Relaxed structures from a DFT study of NO adsorbed on Al/Sc-terminated Al3Sc(111)

They can include metastable forms and reference structures, such as a clean host or a free molecule. Learned potentials proposed many of the starting structures, and made any amorphous part.

A slab (Al48NOSc16), relaxed in rev-vdW-DF2 with the first 32 atoms held:
66
Lattice="11.5808 0 0 -5.7904 10.0292 0 0 0 22.5" pbc="T T F"
Sc 0 0 6
Al 2.895 0 6
Sc 5.79 0 6
Al 8.686 0 6
Al -1.448 2.507 6
Al 1.448 2.507 6
Al 4.343 2.507 6
Al 7.238 2.507 6
Sc -2.895 5.015 6
Al 0 5.015 6
Sc 2.895 5.015 6
Al 5.79 5.015 6
Al -4.343 7.522 6
Al -1.448 7.522 6
Al 1.448 7.522 6
Al 4.343 7.522 6
Al 1.448 0.836 8.364
Al 4.343 0.836 8.364
Al 7.238 0.836 8.364
Al 10.133 0.836 8.364
Sc 0 3.343 8.364
Al 2.895 3.343 8.364
Sc 5.79 3.343 8.364
Al 8.686 3.343 8.364
Al -1.448 5.85 8.364
Al 1.448 5.85 8.364
Al 4.343 5.85 8.364
Al 7.238 5.85 8.364
Sc -2.895 8.358 8.364
Al 0 8.358 8.364
Sc 2.895 8.358 8.364
Al 5.79 8.358 8.364
Al 0.001 1.693 10.744
Al 5.78 1.7 10.749
Sc -0.002 6.698 10.707
Sc 5.787 6.697 10.705
Al 1.462 9.178 10.747
Al 4.32 9.176 10.748
Sc 2.89 1.682 10.759
Sc 8.681 1.654 10.758
Al -1.448 4.159 10.816
Al 1.413 4.169 10.767
Al 4.36 4.17 10.757
Al 7.223 4.154 10.821
Al -2.899 6.703 10.784
Al 2.891 6.736 10.766
Al -4.314 9.178 10.751
Al -1.49 9.173 10.761
Sc 2.888 5.014 13.041
Sc -5.786 10.02 13.037
Sc -0.012 10.018 13.033
Al 0.054 5.008 13.146
Al 5.707 5.009 13.143
Al -4.324 7.58 13.196
Al -1.467 7.566 13.217
Al 2.885 9.95 13.173
Al -1.351 2.46 13.345
Al 1.419 2.514 13.271
Al 4.37 2.519 13.277
Sc 8.676 4.956 13.277
Al 1.459 7.536 13.274
Al 4.326 7.526 13.267
Al -2.903 9.997 13.267
Al 7.134 2.439 13.356
N 8.681 3.05 14.292
O 8.665 4.215 15.096

A slab (Al48NOSc16), relaxed in rev-vdW-DF2 with the first 32 atoms held:
66
Lattice="11.5808 0 0 -5.7904 10.0292 0 0 0 22.5" pbc="T T F"
Sc 0 0 6
Al 2.895 0 6
Sc 5.79 0 6
Al 8.686 0 6
Al -1.448 2.507 6
Al 1.448 2.507 6
Al 4.343 2.507 6
Al 7.238 2.507 6
Sc -2.895 5.015 6
Al 0 5.015 6
Sc 2.895 5.015 6
Al 5.79 5.015 6
Al -4.343 7.522 6
Al -1.448 7.522 6
Al 1.448 7.522 6
Al 4.343 7.522 6
Al 1.448 0.836 8.364
Al 4.343 0.836 8.364
Al 7.238 0.836 8.364
Al 10.133 0.836 8.364
Sc 0 3.343 8.364
Al 2.895 3.343 8.364
Sc 5.79 3.343 8.364
Al 8.686 3.343 8.364
Al -1.448 5.85 8.364
Al 1.448 5.85 8.364
Al 4.343 5.85 8.364
Al 7.238 5.85 8.364
Sc -2.895 8.358 8.364
Al 0 8.358 8.364
Sc 2.895 8.358 8.364
Al 5.79 8.358 8.364
Al 0.01 1.686 10.74
Sc 2.903 1.678 10.733
Al 5.772 1.684 10.734
Al 4.345 4.169 10.743
Sc 0.004 6.695 10.725
Al -4.324 9.197 10.74
Sc 8.675 1.683 10.758
Al -1.447 4.181 10.766
Al 1.387 4.155 10.766
Al 7.185 4.155 10.805
Al -2.903 6.694 10.78
Al 2.894 6.724 10.756
Sc 5.786 6.691 10.756
Al -1.497 9.162 10.772
Al 1.472 9.191 10.76
Al 4.306 9.181 10.774
Sc 0.016 0.003 13.049
Sc 2.846 5.02 13.021
Sc -0.013 10.017 13.032
Al -1.275 2.493 13.116
Al -4.271 7.656 13.145
Al 4.355 2.527 13.209
Al 0.008 4.989 13.246
Sc 8.649 4.993 13.179
Al 7.158 2.383 13.322
Al 1.459 2.506 13.277
Al 5.587 5.027 13.319
Al 4.306 7.535 13.262
Al -1.437 7.551 13.26
Al 1.46 7.553 13.281
Al -2.889 10.025 13.269
Al 2.884 10.018 13.276
O 7.749 3.643 14.533
N 7.059 4.965 14.456

A slab (Al48NOSc16), relaxed in rev-vdW-DF2 with the first 32 atoms held:
66
Lattice="11.5808 0 0 -5.7904 10.0292 0 0 0 22.5" pbc="T T F"
Sc 0 0 6
Al 2.895 0 6
Sc 5.79 0 6
Al 8.686 0 6
Al -1.448 2.507 6
Al 1.448 2.507 6
Al 4.343 2.507 6
Al 7.238 2.507 6
Sc -2.895 5.015 6
Al 0 5.015 6
Sc 2.895 5.015 6
Al 5.79 5.015 6
Al -4.343 7.522 6
Al -1.448 7.522 6
Al 1.448 7.522 6
Al 4.343 7.522 6
Al 1.448 0.836 8.364
Al 4.343 0.836 8.364
Al 7.238 0.836 8.364
Al 10.133 0.836 8.364
Sc 0 3.343 8.364
Al 2.895 3.343 8.364
Sc 5.79 3.343 8.364
Al 8.686 3.343 8.364
Al -1.448 5.85 8.364
Al 1.448 5.85 8.364
Al 4.343 5.85 8.364
Al 7.238 5.85 8.364
Sc -2.895 8.358 8.364
Al 0 8.358 8.364
Sc 2.895 8.358 8.364
Al 5.79 8.358 8.364
Al -0.021 1.688 10.712
Al -1.44 4.196 10.727
Al -2.891 6.742 10.74
Sc 0.011 6.703 10.741
Sc 5.798 6.671 10.719
Al -4.327 9.165 10.72
Al 1.466 9.178 10.743
Sc 2.857 1.671 10.791
Al 5.786 1.696 10.774
Sc 8.676 1.661 10.757
Al 4.349 4.141 10.781
Al 1.391 4.164 10.774
Al 7.202 4.158 10.759
Al 2.902 6.695 10.775
Al -1.471 9.191 10.768
Al 4.297 9.16 10.791
Sc -2.931 5.108 13.012
Sc 5.858 0.004 13.058
Al -1.572 2.788 13.148
Sc 2.855 4.95 13.075
Sc -5.744 9.99 13.062
Al -0.03 5.055 13.242
Al 4.327 7.426 13.217
Al -4.29 7.533 13.222
Al -2.814 9.962 13.221
Al 4.379 2.492 13.318
Al 7.229 2.559 13.268
Al 5.758 4.983 13.278
Al -1.439 7.553 13.27
Al 1.54 7.553 13.277
Al 8.764 0.033 13.379
Al 1.379 2.445 13.48
N -0.392 1.783 14.178
O 10.333 0.531 14.506

A slab (Al48NOSc16), relaxed in rev-vdW-DF2 with the first 32 atoms held:
66
Lattice="11.5808 0 0 -5.7904 10.0292 0 0 0 22.5" pbc="T T F"
Sc 0 0 6
Al 2.895 0 6
Sc 5.79 0 6
Al 8.686 0 6
Al -1.448 2.507 6
Al 1.448 2.507 6
Al 4.343 2.507 6
Al 7.238 2.507 6
Sc -2.895 5.015 6
Al 0 5.015 6
Sc 2.895 5.015 6
Al 5.79 5.015 6
Al -4.343 7.522 6
Al -1.448 7.522 6
Al 1.448 7.522 6
Al 4.343 7.522 6
Al 1.448 0.836 8.364
Al 4.343 0.836 8.364
Al 7.238 0.836 8.364
Al 10.133 0.836 8.364
Sc 0 3.343 8.364
Al 2.895 3.343 8.364
Sc 5.79 3.343 8.364
Al 8.686 3.343 8.364
Al -1.448 5.85 8.364
Al 1.448 5.85 8.364
Al 4.343 5.85 8.364
Al 7.238 5.85 8.364
Sc -2.895 8.358 8.364
Al 0 8.358 8.364
Sc 2.895 8.358 8.364
Al 5.79 8.358 8.364
Sc 8.688 1.67 10.719
Al 4.355 4.176 10.742
Sc 0.005 6.677 10.71
Al -4.343 9.179 10.732
Al -0.003 1.701 10.758
Sc 2.889 1.67 10.768
Al 5.784 1.703 10.792
Al -1.413 4.154 10.753
Al 1.419 4.165 10.752
Al 7.216 4.166 10.753
Al -2.896 6.705 10.752
Al 2.889 6.741 10.751
Sc 5.793 6.683 10.762
Al -1.487 9.184 10.823
Al 1.445 9.193 10.776
Al 4.298 9.176 10.754
Sc 8.684 5.003 13.036
Sc 2.871 5.067 13.019
Sc 5.763 10.024 13.029
Sc 5.746 0.034 13.234
Al 1.407 2.539 13.227
Al 7.315 2.566 13.186
Al 5.783 4.978 13.244
Al -1.453 7.394 13.164
Al 1.483 7.544 13.23
Al -4.296 7.552 13.247
Al 2.913 9.983 13.224
Al -1.425 2.525 13.267
Al 4.278 2.69 13.305
Al -0.015 4.975 13.261
Al 4.324 7.54 13.274
Al -3.026 9.993 13.273
O 4.09 0.159 14.549
N 4.894 1.4 14.507
